Relaxed structures from a DFT study of the etch step (*O)2SiF2 + H(g) → (*O)SiHF2 + *O• (H• breaking the Si-O back bond, from the Si side) on amorphous SiO2 with 4.1 F per nm²

They can include metastable forms, forms that only their symmetry keeps from distorting, and reference structures, such as a clean host or a free molecule. Many lattices were held, and may come from another functional. Learned potentials proposed many of the starting structures, and made any amorphous part.

A slab (6 F, 7 H, 54 O and 29 Si atoms, net moment 1 μB), relaxed in r2SCAN+rVV10 with the first 34 atoms held:
96
Lattice="12.0481 0 0 -0.1842 12.0409 0 0 0 25" pbc="T T F"
H 6.495 8.504 6
H 1.397 2.37 6.221
H 5.891 4.253 6.189
H 11.44 11.547 6.235
O 0.269 11.591 6.618
O 0.771 2.226 6.933
O 8.161 3.645 7.092
H 10.633 4.226 7.212
Si 6.606 3.958 7.436
Si 6.571 8.685 7.449
Si 0.771 0.764 7.654
O 7.192 10.182 7.744
H 2.94 4.14 7.884
Si 9.444 3.98 8.027
O 5.941 2.668 8.148
O 7.549 7.546 8.092
O 5.076 8.57 8.086
O 2.237 0.405 8.21
O 6.488 5.182 8.481
O 9.145 0.083 8.704
O 11.695 0.874 8.784
O 9.067 5.368 8.81
O 3.884 10.753 8.875
O 9.703 2.679 8.951
Si 7.654 6.183 8.968
Si 7.948 10.878 9.001
Si 3.326 0.06 9.347
Si 10.2 1.178 9.301
Si 4.285 9.267 9.312
O 8.806 9.659 9.647
O 2.968 8.441 9.835
O 6.863 11.426 10.101
O 5.329 9.28 10.562
O 2.308 11.819 10.685
Si 3.012 4.297 9.33
O 3.008 5.893 9.469
O 4.472 1.163 9.661
Si 5.359 2.516 9.661
O 4.383 3.75 9.99
O 1.804 3.592 10.15
O 7.309 6.454 10.521
Si 2.849 7.024 10.579
O 6.54 2.626 10.779
O 10.346 1.1 10.904
Si 9.185 9.482 11.222
O 1.405 6.8 11.289
O 10.667 10.02 11.494
O 11.736 3.288 11.553
O 4.129 7.034 11.589
Si 1.306 3.316 11.671
O 9.01 7.966 11.736
Si 7.105 11.497 11.709
O 9.048 3.188 11.754
Si 10.46 2.372 11.913
Si 4.972 8.397 11.921
Si 7.614 2.448 11.975
Si 7.667 7.083 11.958
Si 2.001 0.289 12.135
O 7.96 0.873 12.057
O 8.151 10.352 12.101
O 1.961 1.923 12.217
O 0.315 11.818 12.348
O 6.407 7.951 12.522
O 1.712 4.58 12.638
Si 1.178 6.119 12.75
O 5.85 11.357 12.728
Si 11.411 10.609 12.801
O 3.999 9.26 12.877
O 7.997 5.932 13.035
O 11.707 6.111 13.348
O 0.231 9.356 13.34
O 2.744 11.614 13.259
O 10.724 1.837 13.403
O 7.098 2.82 13.469
O 1.925 7.184 13.738
O 10.354 11.256 13.866
Si 3.358 10.281 13.963
Si 1.135 8.482 14.364
Si 5.899 11.388 14.372
Si 10.266 0.71 14.456
Si 8.542 5.676 14.519
F 9.189 4.236 14.57
O 8.743 1.062 14.847
Si 7.377 1.929 14.811
O 6.188 0.846 14.927
Si 11.304 6.492 14.893
O 9.707 6.709 14.946
O 2.273 9.498 14.886
F 7.128 10.528 14.85
O 4.548 10.747 14.941
O 0.061 7.814 15.392
F 7.362 5.766 15.54
F 11.145 0.843 15.753
F 11.708 5.291 15.825
F 7.301 2.884 16.048
H 9.339 4.702 17.374

A slab (6 F, 7 H, 54 O and 29 Si atoms, net moment 1 μB), relaxed in r2SCAN+rVV10 with the first 34 atoms held:
96
Lattice="12.0481 0 0 -0.1842 12.0409 0 0 0 25" pbc="T T F"
H 6.495 8.504 6
H 1.397 2.37 6.221
H 5.891 4.253 6.189
H 11.44 11.547 6.235
O 0.269 11.591 6.618
O 0.771 2.226 6.933
O 8.161 3.645 7.092
H 10.633 4.226 7.212
Si 6.606 3.958 7.436
Si 6.571 8.685 7.449
Si 0.771 0.764 7.654
O 7.192 10.182 7.744
H 2.94 4.14 7.884
Si 9.444 3.98 8.027
O 5.941 2.668 8.148
O 7.549 7.546 8.092
O 5.076 8.57 8.086
O 2.237 0.405 8.21
O 6.488 5.182 8.481
O 9.145 0.083 8.704
O 11.695 0.874 8.784
O 9.067 5.368 8.81
O 3.884 10.753 8.875
O 9.703 2.679 8.951
Si 7.654 6.183 8.968
Si 7.948 10.878 9.001
Si 3.326 0.06 9.347
Si 10.2 1.178 9.301
Si 4.285 9.267 9.312
O 8.806 9.659 9.647
O 2.968 8.441 9.835
O 6.863 11.426 10.101
O 5.329 9.28 10.562
O 2.308 11.819 10.685
Si 3.006 4.295 9.33
O 2.991 5.891 9.469
O 4.47 1.165 9.658
Si 5.358 2.519 9.664
O 4.377 3.75 9.987
O 1.798 3.582 10.145
O 7.297 6.486 10.503
Si 2.836 7.024 10.578
O 6.528 2.627 10.793
O 10.344 1.105 10.903
Si 9.177 9.476 11.227
O 1.387 6.802 11.283
O 10.658 10.009 11.515
O 11.727 3.289 11.553
O 4.119 7.034 11.586
Si 1.297 3.316 11.667
Si 7.103 11.503 11.709
O 9.037 3.196 11.763
O 8.989 7.962 11.752
Si 10.449 2.377 11.914
Si 4.96 8.397 11.922
Si 7.604 2.455 11.993
Si 7.641 7.085 11.955
Si 1.996 0.287 12.135
O 7.958 0.877 12.056
O 8.141 10.351 12.1
O 1.947 1.921 12.215
O 0.316 11.799 12.355
O 6.394 7.947 12.543
O 1.702 4.585 12.627
Si 1.168 6.125 12.748
O 5.845 11.366 12.727
Si 11.403 10.601 12.82
O 3.986 9.268 12.866
O 7.904 5.806 12.961
O 2.744 11.623 13.262
O 10.713 1.835 13.402
O 11.709 6.118 13.389
O 0.21 9.349 13.38
O 7.092 2.803 13.492
O 1.935 7.193 13.72
O 10.355 11.261 13.887
Si 3.356 10.287 13.96
Si 1.146 8.477 14.377
Si 5.9 11.377 14.37
Si 10.261 0.718 14.466
Si 7.368 1.914 14.827
F 7.128 10.512 14.839
O 6.186 0.826 14.947
O 8.738 1.055 14.873
F 9.269 4.019 14.891
O 2.277 9.504 14.887
O 4.548 10.739 14.939
Si 11.441 6.407 14.983
O 9.875 6.466 15.326
O 0.126 7.788 15.441
F 7.394 5.737 15.501
F 11.146 0.874 15.756
F 0.03 5.207 15.792
Si 8.871 5.275 15.78
F 7.254 2.847 16.089
H 9.015 4.936 17.19

A slab (6 F, 7 H, 54 O and 29 Si atoms, net moment 1 μB), relaxed in r2SCAN+rVV10 with the first 34 atoms held:
96
Lattice="12.0481 0 0 -0.1842 12.0409 0 0 0 25" pbc="T T F"
H 6.495 8.504 6
H 1.397 2.37 6.221
H 5.891 4.253 6.189
H 11.44 11.547 6.235
O 0.269 11.591 6.618
O 0.771 2.226 6.933
O 8.161 3.645 7.092
H 10.633 4.226 7.212
Si 6.606 3.958 7.436
Si 6.571 8.685 7.449
Si 0.771 0.764 7.654
O 7.192 10.182 7.744
H 2.94 4.14 7.884
Si 9.444 3.98 8.027
O 5.941 2.668 8.148
O 7.549 7.546 8.092
O 5.076 8.57 8.086
O 2.237 0.405 8.21
O 6.488 5.182 8.481
O 9.145 0.083 8.704
O 11.695 0.874 8.784
O 9.067 5.368 8.81
O 3.884 10.753 8.875
O 9.703 2.679 8.951
Si 7.654 6.183 8.968
Si 7.948 10.878 9.001
Si 3.326 0.06 9.347
Si 10.2 1.178 9.301
Si 4.285 9.267 9.312
O 8.806 9.659 9.647
O 2.968 8.441 9.835
O 6.863 11.426 10.101
O 5.329 9.28 10.562
O 2.308 11.819 10.685
Si 3.013 4.297 9.329
O 3.011 5.893 9.465
O 4.472 1.163 9.659
Si 5.359 2.516 9.661
O 4.383 3.748 9.99
O 1.803 3.591 10.146
O 7.308 6.457 10.519
Si 2.849 7.023 10.576
O 6.538 2.621 10.782
O 10.346 1.099 10.903
Si 9.181 9.481 11.223
O 1.403 6.794 11.28
O 10.66 10.025 11.497
O 11.737 3.282 11.551
O 4.128 7.034 11.587
Si 1.307 3.315 11.667
O 9.009 7.964 11.737
Si 7.101 11.496 11.71
O 9.046 3.186 11.756
Si 10.458 2.37 11.912
Si 4.971 8.397 11.922
Si 7.613 2.445 11.978
Si 7.666 7.082 11.957
Si 2 0.29 12.134
O 7.96 0.87 12.057
O 8.143 10.348 12.102
O 1.965 1.923 12.213
O 0.311 11.823 12.345
O 6.407 7.95 12.522
O 1.713 4.578 12.633
Si 1.176 6.117 12.743
O 5.844 11.364 12.728
Si 11.409 10.614 12.801
O 3.998 9.26 12.877
O 7.993 5.923 13.026
O 11.704 6.104 13.339
O 0.234 9.363 13.335
O 2.737 11.611 13.259
O 10.721 1.838 13.404
O 7.094 2.814 13.472
O 1.921 7.185 13.729
O 10.357 11.259 13.872
Si 3.353 10.279 13.962
Si 1.131 8.48 14.358
Si 5.893 11.388 14.372
Si 10.264 0.714 14.46
Si 8.532 5.672 14.514
F 9.168 4.228 14.581
O 8.74 1.06 14.85
Si 7.373 1.925 14.816
F 7.12 10.525 14.848
O 6.184 0.843 14.935
Si 11.3 6.487 14.884
O 9.703 6.701 14.936
O 2.269 9.494 14.884
O 4.54 10.749 14.941
O 0.054 7.811 15.382
F 7.345 5.78 15.525
F 11.142 0.855 15.755
F 11.707 5.288 15.818
F 7.294 2.878 16.055
H 9.331 4.839 17.417

A slab (6 F, 7 H, 54 O and 29 Si atoms, net moment 1 μB), relaxed in r2SCAN+rVV10 with the first 34 atoms held:
96
Lattice="12.0481 0 0 -0.1842 12.0409 0 0 0 25" pbc="T T F"
H 6.495 8.504 6
H 1.397 2.37 6.221
H 5.891 4.253 6.189
H 11.44 11.547 6.235
O 0.269 11.591 6.618
O 0.771 2.226 6.933
O 8.161 3.645 7.092
H 10.633 4.226 7.212
Si 6.606 3.958 7.436
Si 6.571 8.685 7.449
Si 0.771 0.764 7.654
O 7.192 10.182 7.744
H 2.94 4.14 7.884
Si 9.444 3.98 8.027
O 5.941 2.668 8.148
O 7.549 7.546 8.092
O 5.076 8.57 8.086
O 2.237 0.405 8.21
O 6.488 5.182 8.481
O 9.145 0.083 8.704
O 11.695 0.874 8.784
O 9.067 5.368 8.81
O 3.884 10.753 8.875
O 9.703 2.679 8.951
Si 7.654 6.183 8.968
Si 7.948 10.878 9.001
Si 3.326 0.06 9.347
Si 10.2 1.178 9.301
Si 4.285 9.267 9.312
O 8.806 9.659 9.647
O 2.968 8.441 9.835
O 6.863 11.426 10.101
O 5.329 9.28 10.562
O 2.308 11.819 10.685
Si 3.012 4.297 9.329
O 3.005 5.892 9.468
O 4.471 1.164 9.659
Si 5.359 2.516 9.662
O 4.383 3.75 9.989
O 1.804 3.587 10.146
O 7.305 6.457 10.518
Si 2.847 7.024 10.578
O 6.538 2.623 10.783
O 10.347 1.099 10.903
Si 9.182 9.48 11.223
O 1.403 6.798 11.287
O 10.662 10.022 11.495
O 11.737 3.283 11.552
O 4.128 7.035 11.588
Si 1.307 3.314 11.668
O 9.008 7.963 11.736
Si 7.103 11.496 11.71
O 9.047 3.185 11.757
Si 10.46 2.369 11.913
Si 4.971 8.398 11.922
Si 7.614 2.444 11.978
Si 7.664 7.082 11.956
Si 2 0.289 12.134
O 7.961 0.87 12.055
O 8.145 10.347 12.101
O 1.964 1.923 12.215
O 0.312 11.821 12.343
O 6.406 7.951 12.522
O 1.715 4.578 12.633
Si 1.178 6.116 12.749
O 5.846 11.363 12.729
Si 11.412 10.611 12.798
O 3.997 9.261 12.877
O 7.987 5.92 13.023
O 11.707 6.101 13.348
O 0.239 9.359 13.329
O 2.738 11.612 13.259
O 10.725 1.833 13.403
O 7.097 2.812 13.474
O 1.923 7.182 13.737
O 10.362 11.254 13.872
Si 3.354 10.28 13.963
Si 1.132 8.481 14.36
Si 5.896 11.386 14.374
Si 10.268 0.709 14.458
Si 8.535 5.667 14.506
F 9.188 4.23 14.572
O 8.743 1.054 14.845
Si 7.378 1.922 14.817
F 7.121 10.52 14.849
O 6.188 0.841 14.937
Si 11.295 6.493 14.888
O 9.696 6.707 14.927
O 2.269 9.496 14.885
O 4.541 10.75 14.941
O 0.051 7.818 15.382
F 7.354 5.747 15.526
F 11.144 0.85 15.755
F 11.687 5.301 15.835
F 7.306 2.875 16.056
H 8.503 8.025 17.175

A slab (6 F, 7 H, 54 O and 29 Si atoms, net moment 1 μB), relaxed in r2SCAN+rVV10 with the first 34 atoms held:
96
Lattice="12.0481 0 0 -0.1842 12.0409 0 0 0 25" pbc="T T F"
H 6.495 8.504 6
H 1.397 2.37 6.221
H 5.891 4.253 6.189
H 11.44 11.547 6.236
O 0.269 11.59 6.618
O 0.771 2.226 6.933
O 8.161 3.645 7.092
H 10.634 4.226 7.212
Si 6.606 3.958 7.436
Si 6.571 8.685 7.449
Si 0.771 0.764 7.654
O 7.192 10.182 7.744
H 2.94 4.14 7.884
Si 9.444 3.98 8.027
O 5.941 2.668 8.148
O 7.549 7.546 8.092
O 5.076 8.57 8.086
O 2.237 0.405 8.21
O 6.488 5.182 8.481
O 9.145 0.083 8.704
O 11.695 0.874 8.784
O 9.067 5.368 8.81
O 3.884 10.753 8.875
O 9.703 2.679 8.951
Si 7.654 6.183 8.968
Si 7.948 10.878 9
Si 3.326 0.06 9.346
Si 10.2 1.178 9.301
Si 4.285 9.267 9.312
O 8.806 9.659 9.647
O 2.968 8.441 9.835
O 6.863 11.426 10.101
O 5.329 9.28 10.562
O 2.308 11.819 10.685
Si 3.014 4.303 9.331
O 3.01 5.897 9.475
O 4.471 1.165 9.661
Si 5.36 2.518 9.663
O 4.383 3.751 9.988
O 1.807 3.602 10.157
O 7.296 6.469 10.507
Si 2.838 7.028 10.585
O 6.533 2.627 10.791
O 10.349 1.096 10.902
Si 9.174 9.466 11.227
O 1.386 6.801 11.281
O 11.724 3.289 11.531
O 10.664 9.981 11.512
O 4.112 7.047 11.603
O 9.05 3.201 11.743
Si 1.29 3.326 11.67
Si 7.113 11.508 11.709
O 8.98 7.953 11.753
Si 10.454 2.374 11.901
Si 4.962 8.407 11.926
O 7.978 0.882 12.04
Si 7.62 2.457 11.979
Si 7.63 7.075 11.959
Si 1.992 0.292 12.131
O 8.15 10.355 12.101
O 1.939 1.927 12.214
O 0.312 11.797 12.34
O 6.4 7.971 12.526
O 1.656 4.592 12.65
O 5.865 11.396 12.743
Si 1.142 6.141 12.751
Si 11.414 10.588 12.807
O 4.004 9.291 12.874
O 7.852 5.781 12.951
O 2.736 11.633 13.264
O 10.718 1.845 13.397
O 11.668 6.183 13.354
O 0.233 9.349 13.378
O 7.141 2.815 13.484
O 1.939 7.189 13.717
O 10.361 11.25 13.868
Si 3.366 10.306 13.965
Si 10.283 0.708 14.449
Si 1.168 8.476 14.382
Si 5.908 11.418 14.386
Si 7.411 1.938 14.827
O 8.763 1.046 14.858
Si 11.224 6.593 14.876
O 9.697 7.082 14.924
O 2.298 9.505 14.892
F 7.125 10.538 14.868
O 4.549 10.785 14.944
O 6.214 0.866 14.97
F 7.142 7.248 15.138
O 0.143 7.787 15.438
F 11.179 0.85 15.732
F 11.398 5.334 15.802
F 7.4 2.924 16.041
Si 8.485 7.346 15.961
H 8.581 8.651 16.604
F 8.47 6.206 17.046
